Relaxed surfaces of Sc2SiTe (R-3m)

Miller indices refer to the conventional cell with roughly a = 4.0 Å, c = 20.1 Å. A slab's termination, or an adsorbate's site, needn't be the most stable one. Unless it was free, the lattice is the bulk crystal's, which may come from another functional.

A (10-14) slab (6 Sc, 3 Si and 3 Te atoms), relaxed in RPBE:
12
Lattice="4.0269 0 0 0 8.2251 0 0 0 20.9218" pbc="T T F"
Te 2.013 2.125 7.381
Sc 0 4.421 7.624
Si 2.013 6.232 7.576
Sc 0 8.095 7.795
Sc 2.013 6.38 10.385
Si 0 0 10.461
Sc 2.013 1.846 10.537
Te 0 4.113 10.461
Sc 0 0.13 13.127
Si 2.013 1.993 13.346
Sc 0 3.804 13.298
Te 2.013 6.1 13.541

A (10-14) slab with N added as an adsorbate (1 N, 12 Sc, 6 Si and 6 Te atoms), relaxed in RPBE with the first 14 atoms held:
25
Lattice="8.0539 0 0 0 8.2251 0 0 0 20.9218" pbc="T T F"
Te 2.013 2.125 6.131
Te 6.04 2.125 6.131
Si 2.013 6.232 6.326
Si 6.04 6.232 6.326
Sc 0 4.421 6.374
Sc 4.027 4.421 6.374
Sc 0 8.095 6.545
Sc 4.027 8.095 6.545
Sc 2.013 6.38 9.135
Sc 6.04 6.38 9.135
Si 0 0 9.211
Si 4.027 0 9.211
Te 0 4.113 9.211
Te 4.027 4.113 9.211
Sc 6.04 1.866 9.275
Sc 2.014 1.785 9.417
N 2.013 1.259 11.466
Sc 0.164 0.368 11.839
Sc 3.863 0.369 11.839
Si 6.041 2.126 12.062
Sc 4.24 4.077 12.083
Sc 7.841 4.077 12.083
Te 2.014 6.161 12.288
Te 6.04 6.371 12.362
Si 2.014 2.567 12.684

A (10-14) slab with N added as an adsorbate (1 N, 12 Sc, 6 Si and 6 Te atoms), relaxed in RPBE with the first 14 atoms held:
25
Lattice="8.0539 0 0 0 8.2251 0 0 0 20.9218" pbc="T T F"
Te 2.013 2.125 6.131
Te 6.04 2.125 6.131
Si 2.013 6.232 6.326
Si 6.04 6.232 6.326
Sc 0 4.421 6.374
Sc 4.027 4.421 6.374
Sc 0 8.095 6.545
Sc 4.027 8.095 6.545
Sc 2.013 6.38 9.135
Sc 6.04 6.38 9.135
Si 0 0 9.211
Si 4.027 0 9.211
Te 0 4.113 9.211
Te 4.027 4.113 9.211
Sc 2.025 1.839 9.225
Sc 6.029 1.839 9.225
Sc 4.027 0.182 11.878
Sc 0 8.21 11.872
Sc 4.027 3.762 12.039
Si 1.891 1.999 12.122
Si 6.163 1.999 12.122
Sc 0 4.012 12.072
Te 2.096 6.115 12.337
Te 5.958 6.115 12.337
N 0 1.99 12.508

A (10-14) slab with N added as an adsorbate (1 N, 12 Sc, 6 Si and 6 Te atoms), relaxed in RPBE with the first 14 atoms held:
25
Lattice="8.0539 0 0 0 8.2251 0 0 0 20.9218" pbc="T T F"
Te 2.013 2.125 6.131
Te 6.04 2.125 6.131
Si 2.013 6.232 6.326
Si 6.04 6.232 6.326
Sc 0 4.421 6.374
Sc 4.027 4.421 6.374
Sc 0 8.095 6.545
Sc 4.027 8.095 6.545
Sc 2.013 6.38 9.135
Sc 6.04 6.38 9.135
Si 0 0 9.211
Si 4.027 0 9.211
Te 0 4.113 9.211
Te 4.027 4.113 9.211
Sc 1.997 1.838 9.191
Sc 6.027 1.85 9.247
Sc 4.077 8.145 11.849
Sc 8 0.21 11.986
Si 2.24 1.928 12.024
Si 5.798 1.959 11.971
Sc 4.086 3.96 12.014
Sc 8.002 3.627 12.143
Te 1.943 6.062 12.289
Te 6.089 6.068 12.423
N 0.678 1.9 12.843

A (10-14) slab (12 Sc, 6 Si and 6 Te atoms), relaxed in RPBE with the first 14 atoms held:
24
Lattice="8.0539 0 0 0 8.2251 0 0 0 20.9218" pbc="T T F"
Te 2.013 2.125 6.131
Te 6.04 2.125 6.131
Si 2.013 6.232 6.326
Si 6.04 6.232 6.326
Sc 0 4.421 6.374
Sc 4.027 4.421 6.374
Sc 0 8.095 6.545
Sc 4.027 8.095 6.545
Sc 2.013 6.38 9.135
Sc 6.04 6.38 9.135
Si 0 0 9.211
Si 4.027 0 9.211
Te 0 4.113 9.211
Te 4.027 4.113 9.211
Sc 2.014 1.847 9.292
Sc 6.04 1.848 9.293
Sc 0.001 0.133 11.879
Sc 4.026 0.134 11.879
Sc 0 3.805 12.049
Sc 4.027 3.805 12.049
Si 2.014 1.996 12.101
Si 6.041 1.996 12.097
Te 2.014 6.104 12.296
Te 6.04 6.106 12.299

A (10-14) slab with H added as an adsorbate (1 H, 12 Sc, 6 Si and 6 Te atoms), relaxed in RPBE with the first 14 atoms held:
25
Lattice="8.0539 0 0 0 8.2251 0 0 0 20.9218" pbc="T T F"
Te 2.013 2.125 6.131
Te 6.04 2.125 6.131
Si 2.013 6.232 6.326
Si 6.04 6.232 6.326
Sc 0 4.421 6.374
Sc 4.027 4.421 6.374
Sc 0 8.095 6.545
Sc 4.027 8.095 6.545
Sc 2.013 6.38 9.135
Sc 6.04 6.38 9.135
Si 0 0 9.211
Si 4.027 0 9.211
Te 0 4.113 9.211
Te 4.027 4.113 9.211
Sc 2.013 1.815 9.208
Sc 6.04 1.849 9.265
Sc 0.022 0.193 11.842
Sc 3.997 0.193 11.843
Sc 4.145 3.892 12.034
Sc 7.926 3.892 12.036
Si 6.036 2.016 12.125
Si 2.009 2.167 12.082
Te 2.008 6.089 12.265
Te 6.036 6.208 12.329
H 2.007 0.822 12.911

A (10-14) slab with H added as an adsorbate (1 H, 12 Sc, 6 Si and 6 Te atoms), relaxed in RPBE with the first 14 atoms held:
25
Lattice="8.0539 0 0 0 8.2251 0 0 0 20.9218" pbc="T T F"
Te 2.013 2.125 6.131
Te 6.04 2.125 6.131
Si 2.013 6.232 6.326
Si 6.04 6.232 6.326
Sc 0 4.421 6.374
Sc 4.027 4.421 6.374
Sc 0 8.095 6.545
Sc 4.027 8.095 6.545
Sc 2.013 6.38 9.135
Sc 6.04 6.38 9.135
Si 0 0 9.211
Si 4.027 0 9.211
Te 0 4.113 9.211
Te 4.027 4.113 9.211
Sc 2.01 1.841 9.272
Sc 6.043 1.841 9.272
Sc 0 0.094 11.841
Sc 4.027 0.097 11.877
Sc 0 3.835 12.011
Sc 4.027 3.831 12.05
Si 2.016 1.985 12.12
Si 6.038 1.985 12.12
Te 2.016 6.093 12.316
Te 6.038 6.093 12.316
H 0 1.947 12.711

A (10-14) slab with OH added as an adsorbate (1 H, 1 O, 12 Sc, 6 Si and 6 Te atoms), relaxed in RPBE with the first 14 atoms held:
26
Lattice="8.0539 0 0 0 8.2251 0 0 0 20.9218" pbc="T T F"
Te 2.013 2.125 6.131
Te 6.04 2.125 6.131
Si 2.013 6.232 6.326
Si 6.04 6.232 6.326
Sc 0 4.421 6.374
Sc 4.027 4.421 6.374
Sc 0 8.095 6.545
Sc 4.027 8.095 6.545
Sc 2.013 6.38 9.135
Sc 6.04 6.38 9.135
Si 0 0 9.211
Si 4.027 0 9.211
Te 0 4.113 9.211
Te 4.027 4.113 9.211
Sc 2.001 1.869 9.272
Sc 6.053 1.869 9.272
Sc 0 0.106 11.885
Sc 4.027 0.092 11.882
Sc 4.027 3.794 12.042
Si 2.043 1.952 12.063
Si 6.011 1.952 12.063
Te 2.034 6.116 12.23
Te 6.019 6.116 12.23
Sc 0 3.825 12.616
O 0 3.867 14.483
H 0 3.458 15.355

A (10-14) slab with OH added as an adsorbate (1 H, 1 O, 12 Sc, 6 Si and 6 Te atoms), relaxed in RPBE with the first 14 atoms held:
26
Lattice="8.0539 0 0 0 8.2251 0 0 0 20.9218" pbc="T T F"
Te 2.013 2.125 6.131
Te 6.04 2.125 6.131
Si 2.013 6.232 6.326
Si 6.04 6.232 6.326
Sc 0 4.421 6.374
Sc 4.027 4.421 6.374
Sc 0 8.095 6.545
Sc 4.027 8.095 6.545
Sc 2.013 6.38 9.135
Sc 6.04 6.38 9.135
Si 0 0 9.211
Si 4.027 0 9.211
Te 0 4.113 9.211
Te 4.027 4.113 9.211
Sc 2.014 1.883 9.189
Sc 6.04 1.832 9.281
Sc 4.175 8.199 11.841
Sc 7.906 8.199 11.842
Si 2.013 1.665 11.963
Sc 0.085 3.661 12.051
Sc 3.941 3.661 12.052
Si 6.04 1.933 12.184
Te 2.013 6.132 12.199
Te 6.04 5.885 12.323
O 2.015 3.084 13.284
H 2.015 2.688 14.171

A (10-14) slab with Te2 beyond the crystal's formula (16 Sc, 8 Si and 10 Te atoms), relaxed in r2SCAN:
34
Lattice="7.9877 0 0 0 8.1399 0 0 0 29.1506" pbc="T T F"
Te 7.981 6.234 8.434
Te 2.005 2.103 10.068
Te 5.978 2.107 10.083
Si 2.032 6.176 10.205
Si 5.951 6.172 10.222
Sc 3.989 4.303 10.384
Sc 0 4.234 10.469
Sc 3.997 8.082 10.533
Sc 7.978 8.122 10.629
Sc 1.959 6.334 12.95
Sc 6.026 6.33 12.981
Si 3.996 -0.001 13.172
Si 7.986 0.037 13.239
Sc 2.02 1.845 13.196
Sc 5.968 1.847 13.232
Te 3.995 4.083 13.195
Te 7.986 4.054 13.259
Sc 4.017 0.113 15.918
Si 1.999 1.923 15.911
Te 1.999 6.045 15.892
Sc 7.964 0.115 15.954
Si 5.989 1.96 15.979
Te 5.99 6.017 15.956
Sc 0.037 3.766 16.201
Sc 3.958 3.77 16.169
Sc 2.006 1.977 18.522
Sc 5.988 2.018 18.618
Sc 1.997 5.866 18.682
Sc 5.996 5.797 18.767
Si 4.033 3.928 18.928
Si 7.953 3.924 18.946
Te 4.007 7.992 19.068
Te 7.979 7.996 19.083
Te 2.004 3.865 20.717

A (10-14) slab with Sc2Te2 beyond the crystal's formula (18 Sc, 8 Si and 10 Te atoms), relaxed in r2SCAN:
36
Lattice="3.9939 0 0 0 16.2797 0 0 0 29.1506" pbc="T T F"
Te 0 8.065 7.162
Sc 1.997 6.343 7.828
Te 1.997 2.094 10.096
Te 1.997 10.304 10.121
Si 1.997 6.115 10.339
Si 1.997 14.33 10.263
Sc 0 4.267 10.414
Sc 0 8.082 10.351
Sc 0 12.532 10.394
Sc 0 16.152 10.583
Sc 1.997 6.322 13.037
Sc 1.997 14.45 13
Si 0 8.138 13.081
Sc 1.997 9.979 13.147
Si 0 0.017 13.243
Te 0 4.058 13.204
Te 0 12.196 13.209
Sc 1.997 1.827 13.303
Sc 0 8.272 15.848
Te 1.997 6.042 15.947
Si 1.997 10.082 15.908
Te 1.997 14.183 15.942
Sc 0 0.121 16.004
Si 1.997 1.962 16.07
Sc 0 3.777 16.113
Sc 0 11.929 16.151
Sc 1.997 10.227 18.568
Sc 1.997 5.833 18.737
Sc 1.997 2.017 18.8
Si 0 3.985 18.811
Sc 1.997 13.847 18.757
Si 0 12.05 18.888
Te 0 16.076 19.03
Te 0 8.005 19.054
Sc 0 3.757 21.322
Te 1.997 2.035 21.989
